Relaxed structures: Cmcm TiSi2(021) on R-3m TlErS2(0001)

3 cells of TiSi2(021) on 6 of TlErS2(0001), with [11-2] along [1-210]; the film is strained by +2.3% and −2.0% in the plane and +0.4% along its normal. The learned potential PET-MAD placed the film on the substrate, for up to three pairs of terminations. DFT then relaxed up to 6 Å on each side of the interface, with the rest of the substrate held and the rest of the film rigid, and the same atoms of each slab alone.

The interface (18 Er, 36 S, 48 Si, 24 Ti and 18 Tl atoms), relaxed in r2SCAN+rVV10:
144
Lattice="-7.8907 0 0 -1.9727 -10.2504 0 0 0 50.4" pbc="T T F"
Tl -7.984 -6.885 7.562
Tl -2.065 -3.468 7.562
Tl -4.038 -0.051 7.562
S -5.955 -7.99 9.425
S -7.928 -4.573 9.425
S -2.01 -1.156 9.425
S -1.949 -7.952 9.49
S -3.921 -4.535 9.49
S -5.894 -1.118 9.49
Er -3.933 -9.101 10.931
Er -5.905 -5.684 10.931
Er -7.878 -2.268 10.931
Er -7.908 -9.117 11.007
Er -1.99 -5.7 11.007
Er -3.962 -2.284 11.007
S -5.888 -10.227 12.497
S -7.861 -6.81 12.497
S -3.978 -6.847 12.477
S -5.951 -3.43 12.477
S -1.943 -3.393 12.497
S -0.033 -0.014 12.477
Tl -5.918 -7.973 14.728
Tl -1.973 -7.973 14.728
Tl -7.891 -4.556 14.728
Tl -3.945 -4.556 14.728
Tl -5.918 -1.139 14.728
Tl -1.973 -1.139 14.728
S -7.891 -9.111 16.985
S -3.945 -9.111 16.985
S -5.918 -5.695 16.985
S -1.973 -5.695 16.985
S -7.891 -2.278 16.985
S -3.945 -2.278 16.985
Er -7.891 -6.834 18.463
Er -3.945 -6.834 18.463
Er -5.918 -3.417 18.463
Er -1.973 -3.417 18.463
Er -3.945 0 18.463
Er 0 0 18.463
S -5.918 -7.973 19.941
S -1.973 -7.973 19.941
S -7.891 -4.556 19.941
S -3.945 -4.556 19.941
S -5.918 -1.139 19.941
S -1.973 -1.139 19.941
Tl -7.891 -9.111 22.198
Tl -3.945 -9.111 22.198
Tl -5.918 -5.695 22.198
Tl -1.973 -5.695 22.198
Tl -7.891 -2.278 22.198
Tl -3.945 -2.278 22.198
S -5.91 -10.238 24.418
S -1.972 -10.235 24.439
S -7.887 -6.841 24.431
S -3.915 -6.8 24.484
S -5.879 -3.438 24.467
S -2.008 -3.424 24.471
Er -5.897 -7.955 25.907
Er -7.902 -4.555 25.919
Er -5.917 -1.139 25.889
Er -1.973 -1.122 25.905
Er -1.945 -7.954 25.956
Er -3.928 -4.564 26.028
S -7.899 -2.255 27.336
S -7.82 -9.128 27.413
S -3.929 -9.099 27.363
S -5.97 -5.697 27.443
S -1.93 -5.708 27.426
S -3.962 -2.225 27.431
Tl -5.601 -10.206 29.246
Tl -7.876 -6.853 29.281
Tl -6.253 -3.014 29.404
Si -2.783 -8.985 31.079
Si -2.232 -5.498 31.094
Si -1.489 -2.191 31.083
Si -6.165 -8.126 31.513
Si -5.568 -4.836 31.514
Si -4.941 -1.44 31.5
Ti -8.737 -7.625 32.149
Ti -8.097 -4.237 32.213
Ti -7.429 -0.817 32.192
Ti -2.728 -0.095 32.32
Ti -4.063 -6.893 32.363
Ti -3.417 -3.482 32.413
Si -7.28 -9.741 32.913
Si -6.661 -6.319 33.032
Si -5.991 -2.934 33.014
Si -2.603 -9.031 33.391
Si -1.959 -5.621 33.395
Si -1.294 -2.198 33.394
Si -4.761 -8.54 34.222
Si -4.112 -5.12 34.25
Si -3.444 -1.681 34.235
Si -7.832 -7.861 34.61
Si -7.176 -4.433 34.642
Si -6.505 -1.007 34.608
Ti -2.49 -7.282 35.277
Ti -1.833 -3.865 35.274
Ti -1.167 -0.445 35.278
Ti -6.413 -9.943 35.559
Ti -5.761 -6.535 35.582
Ti -5.101 -3.11 35.572
Si -8.956 -9.376 36.185
Si -8.302 -5.966 36.191
Si -7.638 -2.53 36.189
Si -4.176 -8.685 36.575
Si -3.519 -5.269 36.575
Si -2.861 -1.852 36.575
Si -6.356 -8.178 37.427
Si -5.698 -4.761 37.427
Si -5.041 -1.345 37.427
Si -1.576 -7.486 37.786
Si -0.918 -4.069 37.786
Si -0.261 -0.652 37.786
Ti -4.102 -6.919 38.413
Ti -3.444 -3.502 38.413
Ti -2.787 -0.085 38.413
Ti -8.047 -9.58 38.674
Ti -7.389 -6.163 38.674
Ti -6.732 -2.746 38.674
Si -2.683 -9.023 39.348
Si -2.025 -5.606 39.348
Si -1.368 -2.189 39.348
Si -5.728 -8.336 39.748
Si -5.071 -4.919 39.748
Si -4.413 -1.502 39.748
Si -7.911 -7.825 40.554
Si -7.254 -4.408 40.554
Si -6.596 -0.992 40.554
Si -3.224 -7.131 40.977
Si -2.566 -3.714 40.977
Si -1.909 -0.297 40.977
Ti -6.423 -9.949 41.59
Ti -5.765 -6.532 41.59
Ti -5.108 -3.115 41.59
Ti -9.656 -9.225 41.799
Ti -8.998 -5.808 41.799
Ti -8.341 -2.391 41.799
Si -4.235 -8.708 42.518
Si -3.578 -5.291 42.518
Si -2.92 -1.874 42.518
Si -7.713 -7.866 42.858
Si -7.056 -4.449 42.858
Si -6.398 -1.032 42.858

The strained slab of Cmcm TiSi2(021) alone (48 Si and 24 Ti atoms), relaxed in r2SCAN+rVV10:
72
Lattice="-7.8907 0 0 -1.9727 -10.2504 0 0 0 25.6" pbc="T T F"
Si -2.803 -8.99 6.923
Si -2.145 -5.573 6.923
Si -1.487 -2.156 6.923
Si -6.239 -8.168 7.207
Si -5.582 -4.751 7.207
Si -4.924 -1.334 7.207
Ti -8.73 -7.643 7.97
Ti -8.072 -4.226 7.97
Ti -7.415 -0.809 7.97
Ti -4.046 -6.905 8.2
Ti -3.389 -3.488 8.2
Ti -2.731 -0.071 8.2
Si -7.256 -9.73 8.745
Si -6.598 -6.314 8.745
Si -5.941 -2.897 8.745
Si -2.6 -9.025 9.216
Si -1.942 -5.608 9.216
Si -1.284 -2.191 9.216
Si -4.765 -8.523 10.035
Si -4.107 -5.106 10.035
Si -3.45 -1.69 10.035
Si -7.8 -7.847 10.408
Si -7.142 -4.431 10.408
Si -6.484 -1.014 10.408
Ti -2.458 -7.279 11.088
Ti -1.801 -3.863 11.088
Ti -1.143 -0.446 11.088
Ti -6.392 -9.942 11.377
Ti -5.734 -6.525 11.377
Ti -5.077 -3.108 11.377
Si -8.926 -9.373 11.984
Si -8.269 -5.956 11.984
Si -7.611 -2.539 11.984
Si -4.15 -8.683 12.377
Si -3.492 -5.266 12.377
Si -2.834 -1.849 12.377
Si -6.329 -8.176 13.229
Si -5.671 -4.759 13.229
Si -5.014 -1.342 13.229
Si -1.549 -7.484 13.588
Si -0.891 -4.067 13.588
Si -0.234 -0.65 13.588
Ti -4.075 -6.917 14.215
Ti -3.417 -3.5 14.215
Ti -2.76 -0.083 14.215
Ti -8.02 -9.578 14.476
Ti -7.362 -6.161 14.476
Ti -6.705 -2.744 14.476
Si -2.656 -9.02 15.15
Si -1.998 -5.604 15.15
Si -1.341 -2.187 15.15
Si -5.701 -8.333 15.55
Si -5.044 -4.917 15.55
Si -4.386 -1.5 15.55
Si -7.884 -7.823 16.356
Si -7.227 -4.406 16.356
Si -6.569 -0.989 16.356
Si -3.197 -7.128 16.779
Si -2.539 -3.712 16.779
Si -1.882 -0.295 16.779
Ti -6.396 -9.946 17.392
Ti -5.738 -6.529 17.392
Ti -5.081 -3.113 17.392
Ti -9.629 -9.222 17.601
Ti -8.972 -5.806 17.601
Ti -8.314 -2.389 17.601
Si -4.208 -8.706 18.32
Si -3.551 -5.289 18.32
Si -2.893 -1.872 18.32
Si -7.686 -7.863 18.66
Si -7.029 -4.446 18.66
Si -6.371 -1.03 18.66
